Relaxed structures: P63/mmc AuSn(10-10) on Pm-3m SrTiO3(100)

4 cells of AuSn(10-10) on 6 of SrTiO3(100), with [0001] along [011]; the film is strained by −1.2% and −4.5% in the plane and +4.1% along its normal. The learned potential PET-MAD placed the film on the substrate, for up to three pairs of terminations. DFT then relaxed up to 6 Å on each side of the interface, with the rest of the substrate held and the rest of the film rigid, and the same atoms of each slab alone.

The interface (32 Au, 90 O, 32 Sn, 30 Sr and 30 Ti atoms), relaxed in r2SCAN+rVV10:
214
Lattice="3.902 3.902 0 -11.7059 11.7059 0 0 0 48" pbc="T T F"
O 0.046 1.979 7.063
O -1.913 3.936 7.057
O 1.989 3.936 7.057
O -3.856 5.881 7.063
O 0.046 5.881 7.063
O -5.815 7.838 7.057
O -1.913 7.838 7.057
O -7.758 9.783 7.063
O -3.856 9.783 7.063
O -9.717 11.74 7.057
O -5.815 11.74 7.057
O -7.758 13.685 7.063
Ti 1.89 1.905 7.151
Ti -2.012 5.807 7.151
Ti 1.89 5.807 7.151
Ti -5.914 9.709 7.151
Ti -2.012 9.709 7.151
Ti -5.914 13.611 7.151
Sr -0.035 3.886 8.891
Sr 3.867 3.886 8.891
Sr -3.937 7.788 8.891
Sr -0.035 7.788 8.891
Sr -7.839 11.69 8.891
Sr -3.937 11.69 8.891
O -1.932 1.957 8.991
O -5.834 5.859 8.991
O -1.932 5.859 8.991
O -9.736 9.761 8.991
O -5.834 9.761 8.991
O -9.736 13.663 8.991
O 0.022 1.952 10.942
O -1.923 3.902 10.942
O 1.979 3.902 10.942
O -3.88 5.854 10.942
O 0.022 5.854 10.942
O -5.825 7.804 10.942
O -1.923 7.804 10.942
O -7.782 9.755 10.942
O -3.88 9.755 10.942
O -9.727 11.706 10.942
O -5.825 11.706 10.942
O -7.782 13.658 10.942
Ti 1.908 1.948 10.959
Ti -1.994 5.85 10.959
Ti 1.908 5.85 10.959
Ti -5.896 9.752 10.959
Ti -1.994 9.752 10.959
Ti -5.896 13.654 10.959
Sr 0 0 12.881
O -1.951 1.951 12.881
O 1.951 1.951 12.881
Sr -3.902 3.902 12.881
Sr 0 3.902 12.881
O -5.853 5.853 12.881
O -1.951 5.853 12.881
Sr -7.804 7.804 12.881
Sr -3.902 7.804 12.881
O -9.755 9.755 12.881
O -5.853 9.755 12.881
Sr -7.804 11.706 12.881
Ti -1.951 1.951 14.832
O 0 1.951 14.832
Ti 1.951 1.951 14.832
O -1.951 3.902 14.832
O 1.951 3.902 14.832
Ti -5.853 5.853 14.832
O -3.902 5.853 14.832
Ti -1.951 5.853 14.832
O 0 5.853 14.832
O -5.853 7.804 14.832
O -1.951 7.804 14.832
Ti -9.755 9.755 14.832
O -7.804 9.755 14.832
Ti -5.853 9.755 14.832
O -3.902 9.755 14.832
O -9.755 11.706 14.832
O -5.853 11.706 14.832
O -7.804 13.657 14.832
Sr 0 0 16.783
O -1.951 1.951 16.783
O 1.951 1.951 16.783
Sr -3.902 3.902 16.783
Sr 0 3.902 16.783
O -5.853 5.853 16.783
O -1.951 5.853 16.783
Sr -7.804 7.804 16.783
Sr -3.902 7.804 16.783
O -9.755 9.755 16.783
O -5.853 9.755 16.783
Sr -7.804 11.706 16.783
Ti -1.951 1.951 18.734
O 0 1.951 18.734
Ti 1.951 1.951 18.734
O -1.951 3.902 18.734
O 1.951 3.902 18.734
Ti -5.853 5.853 18.734
O -3.902 5.853 18.734
Ti -1.951 5.853 18.734
O 0 5.853 18.734
O -5.853 7.804 18.734
O -1.951 7.804 18.734
Ti -9.755 9.755 18.734
O -7.804 9.755 18.734
Ti -5.853 9.755 18.734
O -3.902 9.755 18.734
O -9.755 11.706 18.734
O -5.853 11.706 18.734
O -7.804 13.657 18.734
Sr 0.021 3.883 20.64
Sr -7.818 11.725 20.648
O -9.749 13.651 20.648
Sr -0.025 0.028 20.665
O -1.963 1.968 20.655
Sr -3.891 3.897 20.652
O -5.824 5.843 20.651
O -1.963 5.845 20.695
Sr -3.902 7.803 20.656
O -5.901 9.78 20.71
Sr -3.882 11.679 20.67
O -5.795 13.598 20.703
O 0.001 1.947 22.594
O 1.951 3.898 22.611
Ti -1.93 5.852 22.605
O -0.009 5.851 22.628
O -5.849 7.795 22.611
O -1.933 7.779 22.621
O -3.908 9.74 22.567
Ti -9.761 9.772 22.621
O -9.73 11.684 22.576
O -7.786 13.658 22.59
Ti -1.952 1.958 22.695
Ti 1.933 1.973 22.671
O -1.953 3.921 22.661
O -3.875 5.844 22.686
Ti -5.843 9.728 22.656
Ti -1.93 9.732 22.692
O -5.847 11.686 22.749
O -7.791 9.726 22.777
Sr -0.029 3.934 24.432
Sr -3.844 7.767 24.444
Sr -7.85 11.784 24.377
Sr -0.055 0.065 24.536
Sr -3.88 3.905 24.54
O 1.958 5.844 24.526
O -2.017 9.721 24.515
Sr -3.851 11.564 24.459
O -9.754 13.599 24.523
O -5.977 13.759 24.63
O -1.873 5.879 24.693
O -5.662 9.623 24.699
Sn -9.553 9.751 26.708
Sn -1.927 5.937 26.891
Sn -5.772 9.237 26.886
Sn 1.336 2.892 27.254
Au -7.45 11.347 27.412
Au -4.328 6.962 27.689
Au -1.268 3.523 28.036
Au -1.92 8.464 27.988
Au 0.669 5.532 28.084
Au -4.769 11.444 28.152
Au -7.871 14.126 28.195
Au -9.915 12.203 28.498
Sn -0.746 1.102 29.429
Sn -3.602 4.098 29.51
Sn -6.471 6.814 29.501
Sn -9.047 9.799 29.771
Sn -3.13 7.43 30.461
Sn -6.005 10.371 30.524
Sn -0.212 4.499 30.622
Sn -8.819 13.368 30.766
Au 0.359 2.059 31.995
Au 2.244 4.085 32.018
Au -2.616 5.022 32.039
Au -0.678 6.968 31.978
Au -5.565 7.956 31.957
Au -3.551 9.824 32.019
Au -6.415 12.742 32.033
Au -8.451 10.918 32.179
Sn -2.103 2.578 33.399
Sn -5.03 5.505 33.399
Sn -7.956 8.431 33.399
Sn -10.883 11.358 33.399
Sn 1.312 3.065 34.522
Sn -1.615 5.991 34.522
Sn -4.541 8.918 34.522
Sn -7.468 11.844 34.522
Au -1.127 3.556 35.913
Au 0.824 5.506 35.914
Au -4.053 6.482 35.913
Au -2.102 8.432 35.914
Au -6.98 9.409 35.913
Au -5.029 11.359 35.914
Au -9.906 12.335 35.913
Au -7.955 14.285 35.914
Sn -0.637 1.114 37.245
Sn -3.563 4.041 37.245
Sn -6.49 6.967 37.245
Sn -9.416 9.894 37.245
Sn -0.147 4.523 38.443
Sn -3.073 7.449 38.443
Sn -6 10.376 38.443
Sn -8.926 13.303 38.443
Au 0.348 2.091 39.744
Au 2.284 4.028 39.733
Au -2.578 5.018 39.744
Au -0.643 6.955 39.733
Au -5.505 7.944 39.744
Au -3.569 9.881 39.733
Au -8.431 10.871 39.744
Au -6.496 12.808 39.733
Sn -2.107 2.563 41.047
Sn -5.033 5.489 41.047
Sn -7.96 8.416 41.047
Sn -10.886 11.342 41.047

The strained slab of P63/mmc AuSn(10-10) alone (32 Au and 32 Sn atoms), relaxed in r2SCAN+rVV10:
64
Lattice="3.902 3.902 0 -11.7059 11.7059 0 0 0 28" pbc="T T F"
Sn 1.35 2.999 6.967
Sn -1.577 5.926 6.967
Sn -4.503 8.852 6.967
Sn -7.43 11.779 6.967
Au -1.098 3.479 8.253
Au 0.869 5.444 8.253
Au -4.024 6.406 8.253
Au -2.058 8.371 8.253
Au -6.951 9.332 8.253
Au -4.984 11.297 8.253
Au -9.877 12.259 8.253
Au -7.911 14.224 8.253
Sn -0.603 1.047 9.544
Sn -3.529 3.974 9.544
Sn -6.456 6.9 9.544
Sn -9.382 9.827 9.544
Sn -0.115 4.463 10.736
Sn -3.041 7.389 10.736
Sn -5.968 10.316 10.736
Sn -8.894 13.242 10.736
Au 0.37 2.021 12.072
Au 2.327 3.978 12.072
Au -2.556 4.948 12.072
Au -0.599 6.905 12.072
Au -5.483 7.874 12.072
Au -3.526 9.831 12.072
Au -8.409 10.801 12.072
Au -6.452 12.758 12.072
Sn -2.065 2.513 13.435
Sn -4.992 5.439 13.435
Sn -7.918 8.366 13.435
Sn -10.845 11.292 13.435
Sn 1.35 2.999 14.559
Sn -1.576 5.926 14.559
Sn -4.503 8.852 14.559
Sn -7.429 11.779 14.559
Au -1.088 3.49 15.95
Au -4.015 6.417 15.95
Au -6.941 9.343 15.95
Au -9.868 12.27 15.95
Au 0.863 5.44 15.95
Au -2.064 8.367 15.95
Au -4.99 11.293 15.95
Au -7.917 14.22 15.95
Sn -0.598 1.049 17.282
Sn -3.525 3.976 17.282
Sn -6.451 6.902 17.282
Sn -9.378 9.829 17.282
Sn -0.108 4.458 18.48
Sn -3.035 7.384 18.48
Sn -5.961 10.311 18.48
Sn -8.888 13.237 18.48
Au 0.387 2.026 19.78
Au 2.322 3.963 19.769
Au -2.54 4.952 19.78
Au -0.605 6.889 19.769
Au -5.466 7.879 19.78
Au -3.531 9.816 19.769
Au -8.393 10.805 19.78
Au -6.458 12.742 19.769
Sn -2.068 2.498 21.084
Sn -4.995 5.424 21.084
Sn -7.921 8.351 21.084
Sn -10.848 11.277 21.084

The interface (32 Au, 90 O, 32 Sn, 30 Sr and 30 Ti atoms), relaxed in r2SCAN+rVV10:
214
Lattice="3.902 3.902 0 -11.7059 11.7059 0 0 0 48" pbc="T T F"
O 1.948 1.948 7.105
O -1.954 5.85 7.105
O 1.948 5.85 7.105
O -5.856 9.752 7.105
O -1.954 9.752 7.105
O -5.856 13.654 7.105
Sr 0.004 0.002 7.314
Sr -3.898 3.904 7.314
Sr 0.004 3.904 7.314
Sr -7.8 7.806 7.314
Sr -3.898 7.806 7.314
Sr -7.8 11.708 7.314
Ti -1.95 1.952 9.005
Ti 1.952 1.952 9.005
O -1.952 3.9 9.05
O 1.95 3.9 9.05
Ti -5.852 5.854 9.005
Ti -1.95 5.854 9.005
O -5.854 7.802 9.05
O -1.952 7.802 9.05
Ti -9.754 9.756 9.005
Ti -5.852 9.756 9.005
O -9.756 11.704 9.05
O -5.854 11.704 9.05
O -0.001 1.949 9.051
O -3.903 5.851 9.051
O -0.001 5.851 9.051
O -7.805 9.753 9.051
O -3.903 9.753 9.051
O -7.805 13.655 9.051
O 1.95 1.949 11.017
O -1.952 5.851 11.017
O 1.95 5.851 11.017
O -5.854 9.753 11.017
O -1.952 9.753 11.017
O -5.854 13.655 11.017
Sr 0.002 0.001 11.059
Sr -3.9 3.903 11.059
Sr 0.002 3.903 11.059
Sr -7.802 7.805 11.059
Sr -3.9 7.805 11.059
Sr -7.802 11.707 11.059
Ti -1.951 1.951 12.952
O 0 1.951 12.952
Ti 1.951 1.951 12.952
O -1.951 3.902 12.952
O 1.951 3.902 12.952
Ti -5.853 5.853 12.952
O -3.902 5.853 12.952
Ti -1.951 5.853 12.952
O 0 5.853 12.952
O -5.853 7.804 12.952
O -1.951 7.804 12.952
Ti -9.755 9.755 12.952
O -7.804 9.755 12.952
Ti -5.853 9.755 12.952
O -3.902 9.755 12.952
O -9.755 11.706 12.952
O -5.853 11.706 12.952
O -7.804 13.657 12.952
Sr 0 0 14.903
O -1.951 1.951 14.903
O 1.951 1.951 14.903
Sr -3.902 3.902 14.903
Sr 0 3.902 14.903
O -5.853 5.853 14.903
O -1.951 5.853 14.903
Sr -7.804 7.804 14.903
Sr -3.902 7.804 14.903
O -9.755 9.755 14.903
O -5.853 9.755 14.903
Sr -7.804 11.706 14.903
Ti -1.951 1.951 16.854
O 0 1.951 16.854
Ti 1.951 1.951 16.854
O -1.951 3.902 16.854
O 1.951 3.902 16.854
Ti -5.853 5.853 16.854
O -3.902 5.853 16.854
Ti -1.951 5.853 16.854
O 0 5.853 16.854
O -5.853 7.804 16.854
O -1.951 7.804 16.854
Ti -9.755 9.755 16.854
O -7.804 9.755 16.854
Ti -5.853 9.755 16.854
O -3.902 9.755 16.854
O -9.755 11.706 16.854
O -5.853 11.706 16.854
O -7.804 13.657 16.854
Sr 0 0 18.805
O -1.951 1.951 18.805
O 1.951 1.951 18.805
Sr -3.902 3.902 18.805
Sr 0 3.902 18.805
O -5.853 5.853 18.805
O -1.951 5.853 18.805
Sr -7.804 7.804 18.805
Sr -3.902 7.804 18.805
O -9.755 9.755 18.805
O -5.853 9.755 18.805
Sr -7.804 11.706 18.805
Ti 1.947 1.945 20.723
Ti -1.959 1.963 20.718
O -1.936 3.909 20.722
O -3.89 5.849 20.721
Ti -5.847 5.857 20.723
Ti -1.956 5.859 20.724
O -7.811 9.74 20.722
Ti -5.865 9.763 20.718
O -9.751 11.694 20.721
Ti -5.859 13.662 20.724
O 0.003 1.941 20.758
O 1.947 3.901 20.822
O 0.001 5.86 20.774
O -5.843 7.801 20.757
O -1.952 7.798 20.771
O -3.9 9.759 20.821
O -5.859 11.705 20.774
O -7.798 13.659 20.77
O -1.95 2.087 22.697
Sr -0.057 3.922 22.708
O -5.706 5.835 22.695
Sr -3.888 7.771 22.708
Sr -7.824 7.861 22.708
O -5.988 9.753 22.697
Sr -11.672 11.692 22.708
O -9.736 13.51 22.695
Sr -3.869 3.95 22.771
O -1.999 5.796 22.759
O -9.699 9.803 22.759
Sr -7.851 11.673 22.772
O 1.961 3.899 24.431
O -3.898 9.745 24.432
O 0.018 1.939 24.526
Ti 1.895 2.036 24.524
Ti 1.942 5.786 24.521
O -5.84 7.786 24.526
Ti -5.784 9.765 24.522
Ti -2.035 9.812 24.524
O 0.045 5.872 24.592
Ti -1.854 5.99 24.632
O -1.91 7.827 24.594
O -5.872 11.661 24.592
O -7.827 13.616 24.595
Ti -5.99 13.561 24.632
O -1.858 3.895 24.79
O -3.866 5.897 24.787
O -7.798 9.663 24.788
O -9.799 11.67 24.786
Sn -1.327 3.595 26.854
Sn -4.193 6.359 26.874
Sn -7.496 9.134 26.852
Sn -10.261 11.997 26.873
Au 1.15 2.836 27.856
Au 2.841 4.947 27.867
Au -1.803 5.963 27.936
Au -4.945 8.866 27.866
Au -2.836 10.559 27.858
Au -5.96 13.511 27.937
Au -3.779 3.924 28.238
Au -7.825 11.587 28.236
Sn 0.524 5.273 29.384
Sn -2.466 8.263 29.387
Sn -5.272 11.184 29.384
Sn -8.261 14.174 29.387
Sn 0.045 1.916 30.416
Sn -5.816 7.761 30.416
Sn -2.788 4.935 30.592
Sn -8.835 10.594 30.591
Au -2.394 2.422 31.854
Au -0.392 4.316 31.909
Au -5.298 5.322 31.856
Au -3.413 7.332 31.905
Au -6.322 10.202 31.855
Au -4.314 12.101 31.908
Au -9.221 13.105 31.857
Au -7.329 15.121 31.905
Sn 1.993 3.864 33.257
Sn -0.934 6.79 33.257
Sn -3.86 9.717 33.257
Sn -6.787 12.643 33.257
Sn -1.421 3.375 34.38
Sn -4.347 6.301 34.38
Sn -7.274 9.228 34.38
Sn -10.2 12.154 34.38
Au -0.932 0.939 35.771
Au 1.018 2.889 35.772
Au -3.859 3.866 35.771
Au -1.908 5.816 35.772
Au -6.785 6.792 35.771
Au -4.834 8.742 35.772
Au -9.712 9.719 35.771
Au -7.761 11.669 35.772
Sn 0.533 5.327 37.104
Sn -2.393 8.253 37.104
Sn -5.32 11.18 37.104
Sn -8.246 14.106 37.104
Sn 0.048 1.907 38.301
Sn -2.879 4.833 38.301
Sn -5.805 7.76 38.301
Sn -8.732 10.686 38.301
Au -2.384 2.401 39.602
Au -0.449 4.338 39.591
Au -5.31 5.328 39.602
Au -3.375 7.265 39.591
Au -8.237 8.254 39.602
Au -6.302 10.191 39.591
Au -11.163 11.181 39.602
Au -9.228 13.118 39.591
Sn 1.99 3.849 40.905
Sn -0.937 6.775 40.905
Sn -3.863 9.702 40.905
Sn -6.79 12.628 40.905
